Relaxed structures from a DFT study of these cases:
- the reaction Ga(HCOO)2* + F* + HCOOH(g) → Ga(HCOO)3* + HF(g) at a top Ga atom (originally bonded to 3 F and 2 O) on fluorinated β-Ga2O3(010), with 11.6 F per nm²
- the reaction Ga(HCOO)3* → Ga vacancy + Ga(HCOO)3(g) at a top Ga atom (originally bonded to 3 F and 2 O) on fluorinated β-Ga2O3(010), with 11.6 F per nm²
- the reaction Ga* + 3 F* → Ga vacancy + GaF3(g) at a top Ga atom (originally bonded to 3 F and 2 O) on fluorinated β-Ga2O3(010), with 11.6 F per nm²
- the reaction Ga* + 3 F* + 3 HCOOH(g) → Ga vacancy + Ga(HCOO)3(g) + 3 HF(g) at a top Ga atom (originally bonded to 3 F and 2 O) on fluorinated β-Ga2O3(010), with 11.6 F per nm²
- the vacancy left by removing a top Ga atom (originally bonded to 3 F and 2 O) and 3 F on fluorinated β-Ga2O3(010), with 11.6 F per nm²
- a top Ga atom (originally bonded to 3 F and 2 O) carrying 2 HCOO (the surface has 2 F fewer) on fluorinated β-Ga2O3(010), with 11.6 F per nm²
- a top Ga atom (originally bonded to 3 F and 2 O) carrying 3 HCOO (the surface has 3 F fewer) on fluorinated β-Ga2O3(010), with 11.6 F per nm²

They can include metastable forms and reference structures, such as a clean host or a free molecule. Learned potentials proposed many of the starting structures, and made any amorphous part.

A slab (C3F29Ga48H3O62), relaxed in r2SCAN+rVV10 with the first 48 atoms held:
145
Lattice="11.595 0 0 -2.9132 11.8541 0 0 0 30" pbc="T T F"
F 0.421 1.846 6.002
F 6.207 1.847 6.006
F 2.45 10.017 6.001
F 8.243 10.016 6
F 1.438 5.93 6.186
F 7.235 5.929 6.186
F 4.337 5.929 6.371
F 10.134 5.93 6.371
Ga 0.072 5.023 7.224
Ga 5.868 5.022 7.224
Ga 2.802 6.839 7.224
Ga 8.6 6.838 7.224
F 1.545 0.019 7.572
F 7.342 0.02 7.572
Ga 1.18 1.976 7.566
Ga 6.975 1.976 7.567
O 1.456 3.825 7.609
F 4.438 3.794 7.647
O 7.253 3.825 7.608
F 10.237 3.793 7.646
O 1.418 8.035 7.608
O 7.216 8.034 7.609
F -1.565 8.067 7.646
F 4.232 8.066 7.645
Ga 1.692 9.885 7.566
Ga 7.489 9.884 7.566
F 1.327 11.842 7.574
F 7.126 11.844 7.573
O 0.003 5.939 8.832
O 2.871 5.923 8.832
O 5.801 5.938 8.832
O 8.669 5.922 8.832
O 2.711 2.022 8.922
O 8.508 2.022 8.923
Ga 2.882 4.02 8.894
Ga 8.68 4.019 8.893
Ga -0.009 7.841 8.893
Ga 5.79 7.84 8.894
O 0.161 9.838 8.921
O 5.959 9.839 8.92
Ga 4.268 1.071 9.055
Ga 10.066 1.071 9.054
O 0.104 1.823 9.086
O 5.9 1.823 9.087
O 2.77 10.037 9.085
O 8.567 10.038 9.085
Ga -1.396 10.79 9.053
Ga 4.402 10.79 9.053
Ga -0.041 4.847 10.315
Ga 5.761 4.836 10.307
Ga 2.908 7.02 10.315
Ga 8.717 7.018 10.316
O 4.155 3.958 10.372
O 9.954 3.959 10.373
O -1.277 7.907 10.378
O 4.515 7.895 10.376
O 1.535 3.847 10.463
O 7.33 3.835 10.467
O 1.346 8.035 10.477
O 7.135 8.007 10.461
O 10.063 0.048 10.574
O 4.261 0.083 10.612
Ga 1.349 1.849 10.557
Ga 7.136 1.841 10.566
Ga 1.535 10.027 10.575
Ga 7.329 9.995 10.555
O -1.398 11.794 10.594
O 4.411 11.785 10.602
O 0.063 5.895 11.834
O 5.853 5.853 11.846
O 8.622 5.984 11.844
Ga 2.968 4.076 11.873
Ga 8.77 4.064 11.886
O 2.82 5.997 11.856
Ga -0.096 7.815 11.899
Ga 5.699 7.768 11.885
O 2.782 2.075 12
O 8.588 2.067 11.976
O 0.088 9.805 12.001
O 5.881 9.766 11.987
Ga 10.159 1.071 12.107
O 0.169 1.95 12.068
O 5.984 1.92 12.1
O 8.509 9.876 12.07
O 2.681 9.97 12.114
Ga 4.357 1.073 12.194
Ga -1.494 10.787 12.15
Ga 4.319 10.79 12.173
O 4.214 4.099 13.365
O 10.014 4.129 13.358
Ga 5.863 4.82 13.358
Ga 0.044 4.882 13.356
Ga 2.823 7.037 13.371
Ga 8.646 6.984 13.379
O -1.321 7.739 13.396
O 4.473 7.734 13.377
O 1.604 3.941 13.46
O 7.433 3.91 13.491
O 7.066 7.892 13.484
O 1.269 7.966 13.517
Ga 7.23 9.93 13.53
Ga 1.419 1.881 13.554
Ga 7.259 1.862 13.572
Ga 1.426 10.05 13.61
O 7.205 11.838 13.586
O -1.493 11.829 13.676
O 4.38 11.805 13.716
O 4.302 0.112 13.772
O 8.671 2.129 14.826
F -0.127 2.211 14.757
F 5.744 2.227 14.784
Ga 3.05 4.008 14.803
F 8.727 9.643 14.805
F 2.974 9.709 14.782
O 2.759 2.184 14.882
Ga 8.929 3.973 14.866
F 0.114 5.904 14.862
F 2.784 5.936 14.862
F 5.898 5.857 14.871
F 8.592 5.935 14.883
Ga 5.598 7.83 14.869
Ga -0.188 7.902 14.882
O 5.905 9.666 14.866
O 0.014 9.765 14.855
Ga 10.055 0.941 15.175
Ga -1.485 10.843 15.286
Ga 4.544 10.808 15.323
Ga 4.233 1.146 15.411
F 11.486 0.083 16.038
O 5.71 0.07 16.183
F 8.8 0.034 16.251
O 2.813 0.092 16.421
F 9.543 4.104 16.499
O 3.721 4.276 16.545
F 4.889 7.634 16.454
F -0.674 7.677 16.541
O 4.42 2.202 17.12
O 3.951 10.406 17.201
C 3.008 11.212 17.221
C 4.187 3.406 17.342
O -1.34 10.401 17.293
C -0.444 11.238 17.439
H 2.38 11.321 18.108
H 4.412 3.787 18.346
H 0.041 11.401 18.405

A slab (C3F29Ga48H3O62), relaxed in r2SCAN+rVV10 with the first 48 atoms held:
145
Lattice="11.595 0 0 -2.9132 11.8541 0 0 0 30" pbc="T T F"
F 0.421 1.846 6.002
F 6.207 1.847 6.006
F 2.45 10.017 6.001
F 8.243 10.016 6
F 1.438 5.93 6.186
F 7.235 5.929 6.186
F 4.337 5.929 6.371
F 10.134 5.93 6.371
Ga 0.072 5.023 7.224
Ga 5.868 5.022 7.224
Ga 2.802 6.839 7.224
Ga 8.6 6.838 7.224
F 1.545 0.019 7.572
F 7.342 0.02 7.572
Ga 1.18 1.976 7.566
Ga 6.975 1.976 7.567
O 1.456 3.825 7.609
F 4.438 3.794 7.647
O 7.253 3.825 7.608
F 10.237 3.793 7.646
O 1.418 8.035 7.608
O 7.216 8.034 7.609
F -1.565 8.067 7.646
F 4.232 8.066 7.645
Ga 1.692 9.885 7.566
Ga 7.489 9.884 7.566
F 1.327 11.842 7.574
F 7.126 11.844 7.573
O 0.003 5.939 8.832
O 2.871 5.923 8.832
O 5.801 5.938 8.832
O 8.669 5.922 8.832
O 2.711 2.022 8.922
O 8.508 2.022 8.923
Ga 2.882 4.02 8.894
Ga 8.68 4.019 8.893
Ga -0.009 7.841 8.893
Ga 5.79 7.84 8.894
O 0.161 9.838 8.921
O 5.959 9.839 8.92
Ga 4.268 1.071 9.055
Ga 10.066 1.071 9.054
O 0.104 1.823 9.086
O 5.9 1.823 9.087
O 2.77 10.037 9.085
O 8.567 10.038 9.085
Ga -1.396 10.79 9.053
Ga 4.402 10.79 9.053
Ga 5.767 4.833 10.301
Ga -0.045 4.855 10.329
Ga 2.913 7.017 10.317
Ga 8.718 7.02 10.317
O 4.157 3.959 10.375
O 9.95 3.967 10.379
O -1.272 7.905 10.378
O 4.514 7.903 10.374
Ga 1.348 1.861 10.542
O 7.325 3.825 10.461
O 1.537 3.858 10.462
O 1.354 8.034 10.479
O 7.13 8.005 10.457
Ga 7.325 9.991 10.549
O 10.071 0.04 10.571
O 4.262 0.089 10.62
Ga 7.131 1.841 10.576
Ga 1.544 10.03 10.577
O -1.393 11.804 10.577
O 4.411 11.782 10.608
O 5.832 5.854 11.839
O 8.611 5.986 11.838
Ga 2.971 4.087 11.875
Ga 8.775 4.065 11.906
O 0.076 5.892 11.856
O 2.835 6.003 11.868
Ga -0.086 7.806 11.897
Ga 5.7 7.768 11.88
O 0.153 1.969 12.044
O 8.595 2.044 11.958
O 2.78 2.088 11.979
O 0.1 9.798 11.997
O 5.892 9.767 11.999
O 8.524 9.846 12.047
Ga 10.161 1.054 12.111
O 5.987 1.896 12.149
O 2.692 9.99 12.116
Ga -1.488 10.762 12.098
Ga 4.347 1.072 12.211
Ga 4.333 10.801 12.191
Ga 5.865 4.795 13.331
O 7.435 3.894 13.408
O 4.212 4.066 13.392
O 9.978 4.171 13.393
Ga 0.006 4.902 13.407
Ga 8.658 6.936 13.399
Ga 2.835 7.052 13.378
O -1.317 7.722 13.386
O 4.481 7.766 13.374
Ga 1.414 1.897 13.493
O 1.578 3.96 13.469
O 7.089 7.877 13.491
O 1.286 7.991 13.525
Ga 7.267 9.894 13.524
Ga 7.319 1.88 13.571
Ga 1.454 10.045 13.613
O -1.459 11.844 13.586
O 7.261 11.797 13.58
O 4.316 0.118 13.799
O 4.394 11.81 13.756
O 8.796 2.088 14.742
F -0.041 2.112 14.775
O 2.753 2.166 14.809
Ga 2.996 4.008 14.802
F 5.874 5.849 14.84
F 8.809 9.637 14.786
F 3.003 9.73 14.778
F 2.86 5.946 14.866
F 8.596 5.927 14.928
F 0.194 5.979 14.882
Ga 5.617 7.816 14.861
Ga -0.213 7.916 14.88
O 5.957 9.654 14.888
O 0.028 9.772 14.861
Ga 8.915 3.951 14.984
O 5.943 2.347 15.142
Ga 10.135 0.898 15.17
Ga -1.43 10.902 15.178
Ga 4.603 10.796 15.34
Ga 4.028 1.028 15.484
F 8.66 11.802 16.05
C 6.406 2.979 16.175
O 7.345 3.78 16.212
F 10.15 4.038 16.248
F 8.862 0.038 16.27
O 5.486 0.051 16.272
F -0.29 11.835 16.34
F 4.891 7.633 16.442
F -0.874 7.785 16.496
O 3.248 4.153 16.665
H 5.89 2.781 17.117
O 3.905 10.433 17.136
O 3.875 2.056 17.248
C 2.847 11.092 17.205
C 3.448 3.203 17.485
H 2.178 10.97 18.061
H 3.253 3.461 18.533

A slab (C3F29Ga48H3O62), relaxed in r2SCAN+rVV10 with the first 48 atoms held:
145
Lattice="11.595 0 0 -2.9132 11.8541 0 0 0 30" pbc="T T F"
F 0.421 1.846 6.002
F 6.207 1.847 6.006
F 2.45 10.017 6.001
F 8.243 10.016 6
F 1.438 5.93 6.186
F 7.235 5.929 6.186
F 4.337 5.929 6.371
F 10.134 5.93 6.371
Ga 0.072 5.023 7.224
Ga 5.868 5.022 7.224
Ga 2.802 6.839 7.224
Ga 8.6 6.838 7.224
F 1.545 0.019 7.572
F 7.342 0.02 7.572
Ga 1.18 1.976 7.566
Ga 6.975 1.976 7.567
O 1.456 3.825 7.609
F 4.438 3.794 7.647
O 7.253 3.825 7.608
F 10.237 3.793 7.646
O 1.418 8.035 7.608
O 7.216 8.034 7.609
F -1.565 8.067 7.646
F 4.232 8.066 7.645
Ga 1.692 9.885 7.566
Ga 7.489 9.884 7.566
F 1.327 11.842 7.574
F 7.126 11.844 7.573
O 0.003 5.939 8.832
O 2.871 5.923 8.832
O 5.801 5.938 8.832
O 8.669 5.922 8.832
O 2.711 2.022 8.922
O 8.508 2.022 8.923
Ga 2.882 4.02 8.894
Ga 8.68 4.019 8.893
Ga -0.009 7.841 8.893
Ga 5.79 7.84 8.894
O 0.161 9.838 8.921
O 5.959 9.839 8.92
Ga 4.268 1.071 9.055
Ga 10.066 1.071 9.054
O 0.104 1.823 9.086
O 5.9 1.823 9.087
O 2.77 10.037 9.085
O 8.567 10.038 9.085
Ga -1.396 10.79 9.053
Ga 4.402 10.79 9.053
Ga -0.043 4.849 10.319
Ga 5.766 4.838 10.31
Ga 2.909 7.018 10.317
Ga 8.717 7.013 10.319
O 4.157 3.966 10.373
O 9.953 3.96 10.373
O -1.279 7.904 10.375
O 4.517 7.892 10.377
O 7.329 3.83 10.47
O 1.537 3.856 10.463
O 1.347 8.033 10.474
O 7.135 8.004 10.464
O 10.067 0.048 10.576
O 4.258 0.086 10.615
Ga 7.132 1.836 10.572
Ga 1.347 1.861 10.552
Ga 1.538 10.03 10.573
Ga 7.326 9.994 10.555
O -1.396 11.806 10.579
O 4.415 11.78 10.606
O 0.064 5.898 11.84
O 8.619 5.971 11.843
Ga 2.974 4.088 11.874
Ga 8.772 4.051 11.89
O 5.855 5.849 11.855
O 2.819 6.005 11.865
Ga -0.093 7.816 11.892
Ga 5.699 7.767 11.887
O 2.781 2.095 11.993
O 8.586 2.061 11.983
O 0.09 9.801 11.989
O 5.889 9.763 11.994
Ga 10.159 1.07 12.111
O 5.981 1.908 12.107
O 0.155 1.976 12.055
O 8.513 9.873 12.064
O 2.688 9.965 12.107
Ga -1.489 10.777 12.111
Ga 4.347 1.074 12.205
Ga 4.327 10.787 12.18
O 4.207 4.098 13.376
O 10.021 4.126 13.362
Ga 5.861 4.81 13.366
Ga 0.037 4.911 13.378
Ga 2.823 7.047 13.383
Ga 8.643 6.963 13.38
O -1.334 7.74 13.375
O 4.48 7.734 13.38
Ga 1.411 1.922 13.527
O 7.43 3.897 13.503
O 1.588 3.953 13.482
O 7.081 7.895 13.496
O 1.261 7.971 13.52
Ga 7.251 9.924 13.538
O 1.431 0.019 13.593
Ga 7.241 1.851 13.596
Ga 1.447 10.04 13.608
O 7.228 11.833 13.592
O 4.389 11.791 13.732
O 4.277 0.095 13.77
O 8.676 2.11 14.834
F -0.122 2.171 14.785
F 5.723 2.182 14.782
Ga 3.045 3.995 14.819
F 2.989 9.681 14.763
F 8.802 9.687 14.803
O 0.011 9.779 14.84
O 2.74 2.165 14.874
Ga 8.938 3.951 14.87
F 0.092 5.948 14.887
F 2.778 5.936 14.861
F 5.901 5.856 14.873
F 8.594 5.916 14.886
Ga 5.606 7.83 14.871
Ga -0.234 7.928 14.872
O 5.928 9.666 14.875
Ga 10.067 0.92 15.187
Ga -1.419 10.948 15.184
Ga 4.553 10.797 15.344
Ga 4.174 1.088 15.448
F 11.534 0.007 16.052
O 5.635 0.014 16.178
F 8.842 0.019 16.273
O -0.267 11.844 16.438
F 9.629 4.092 16.47
F 4.885 7.636 16.45
F -0.874 7.8 16.496
O 3.658 4.27 16.568
O 4.407 2.198 17.085
O 3.95 10.408 17.181
C 2.954 11.158 17.217
C 4.157 3.389 17.339
C -0.483 11.688 17.759
H -1.498 11.321 17.977
H 2.299 11.22 18.087
H 4.393 3.751 18.346
O 3.246 0.067 18.602

A slab (C3F29Ga48H3O62), relaxed in r2SCAN+rVV10 with the first 48 atoms held:
145
Lattice="11.595 0 0 -2.9132 11.8541 0 0 0 30" pbc="T T F"
F 0.421 1.846 6.002
F 6.207 1.847 6.006
F 2.45 10.017 6.001
F 8.243 10.016 6
F 1.438 5.93 6.186
F 7.235 5.929 6.186
F 4.337 5.929 6.371
F 10.134 5.93 6.371
Ga 0.072 5.023 7.224
Ga 5.868 5.022 7.224
Ga 2.802 6.839 7.224
Ga 8.6 6.838 7.224
F 1.545 0.019 7.572
F 7.342 0.02 7.572
Ga 1.18 1.976 7.566
Ga 6.975 1.976 7.567
O 1.456 3.825 7.609
F 4.438 3.794 7.647
O 7.253 3.825 7.608
F 10.237 3.793 7.646
O 1.418 8.035 7.608
O 7.216 8.034 7.609
F -1.565 8.067 7.646
F 4.232 8.066 7.645
Ga 1.692 9.885 7.566
Ga 7.489 9.884 7.566
F 1.327 11.842 7.574
F 7.126 11.844 7.573
O 0.003 5.939 8.832
O 2.871 5.923 8.832
O 5.801 5.938 8.832
O 8.669 5.922 8.832
O 2.711 2.022 8.922
O 8.508 2.022 8.923
Ga 2.882 4.02 8.894
Ga 8.68 4.019 8.893
Ga -0.009 7.841 8.893
Ga 5.79 7.84 8.894
O 0.161 9.838 8.921
O 5.959 9.839 8.92
Ga 4.268 1.071 9.055
Ga 10.066 1.071 9.054
O 0.104 1.823 9.086
O 5.9 1.823 9.087
O 2.77 10.037 9.085
O 8.567 10.038 9.085
Ga -1.396 10.79 9.053
Ga 4.402 10.79 9.053
Ga -0.031 4.846 10.315
Ga 5.761 4.841 10.312
Ga 2.905 7.014 10.32
Ga 8.713 7.018 10.317
O 4.158 3.96 10.37
O 9.958 3.969 10.37
O -1.279 7.903 10.376
O 4.51 7.895 10.374
O 1.539 3.838 10.468
O 7.335 3.848 10.464
O 1.341 8.027 10.475
O 7.133 8.011 10.464
O 4.268 0.081 10.617
O 10.062 0.053 10.58
Ga 1.352 1.843 10.563
Ga 7.134 1.855 10.557
Ga 1.526 10.024 10.571
Ga 7.332 9.999 10.557
O -1.396 11.787 10.599
O 4.412 11.799 10.583
O 0.068 5.884 11.842
O 5.856 5.866 11.85
Ga 2.982 4.058 11.88
Ga 8.781 4.085 11.881
O 2.82 5.98 11.855
O 8.609 5.998 11.856
Ga -0.102 7.803 11.898
Ga 5.687 7.777 11.885
O 2.795 2.062 12.006
O 8.596 2.088 11.968
O 0.085 9.798 12
O 5.874 9.768 11.978
Ga 10.163 1.079 12.114
O 0.184 1.938 12.08
O 5.974 1.958 12.078
O 2.679 9.949 12.103
O 8.497 9.885 12.08
Ga 4.307 10.78 12.122
Ga 4.375 1.065 12.209
Ga -1.497 10.78 12.159
O 4.235 4.094 13.368
O 10.023 4.125 13.351
Ga 0.061 4.862 13.363
Ga 5.867 4.853 13.374
Ga 2.81 7.006 13.377
Ga 8.62 7.004 13.392
O -1.339 7.74 13.382
O 4.451 7.73 13.368
Ga 7.273 1.912 13.532
O 1.62 3.92 13.482
O 7.434 3.929 13.501
O 1.263 7.949 13.515
O 7.044 7.925 13.516
Ga 7.207 9.949 13.542
O 7.28 0.009 13.609
Ga 1.443 1.863 13.575
Ga 1.42 10.015 13.606
O 7.19 11.851 13.598
O -1.486 11.812 13.692
O 4.354 0.076 13.785
O 8.669 2.13 14.836
F -0.116 2.2 14.758
F 5.794 2.156 14.782
Ga 3.084 3.965 14.816
O 0.006 9.738 14.845
F 2.989 9.699 14.777
O 5.809 9.727 14.842
F 8.695 9.662 14.819
O 2.821 2.139 14.874
Ga 8.952 3.974 14.867
F 0.126 5.906 14.859
F 2.8 5.908 14.868
F 5.873 5.903 14.884
F 8.579 5.928 14.881
Ga -0.22 7.887 14.877
Ga 5.541 7.882 14.872
Ga 10.05 0.944 15.197
Ga 4.464 10.942 15.203
Ga -1.48 10.831 15.307
Ga 4.309 1.07 15.443
F 11.462 0.088 16.061
F 8.756 0.004 16.253
O 3.081 11.753 16.289
O 2.909 0.046 16.391
F 9.654 4.103 16.462
O 3.791 4.241 16.537
F -0.845 7.66 16.488
F 4.847 7.727 16.472
O 4.574 2.178 17.058
C 4.326 3.374 17.297
O -1.307 10.428 17.273
C -0.35 11.204 17.422
C 3.186 11.447 17.596
H 4.16 10.996 17.852
H 4.603 3.75 18.289
H 0.19 11.318 18.359
O 2.325 11.634 18.405
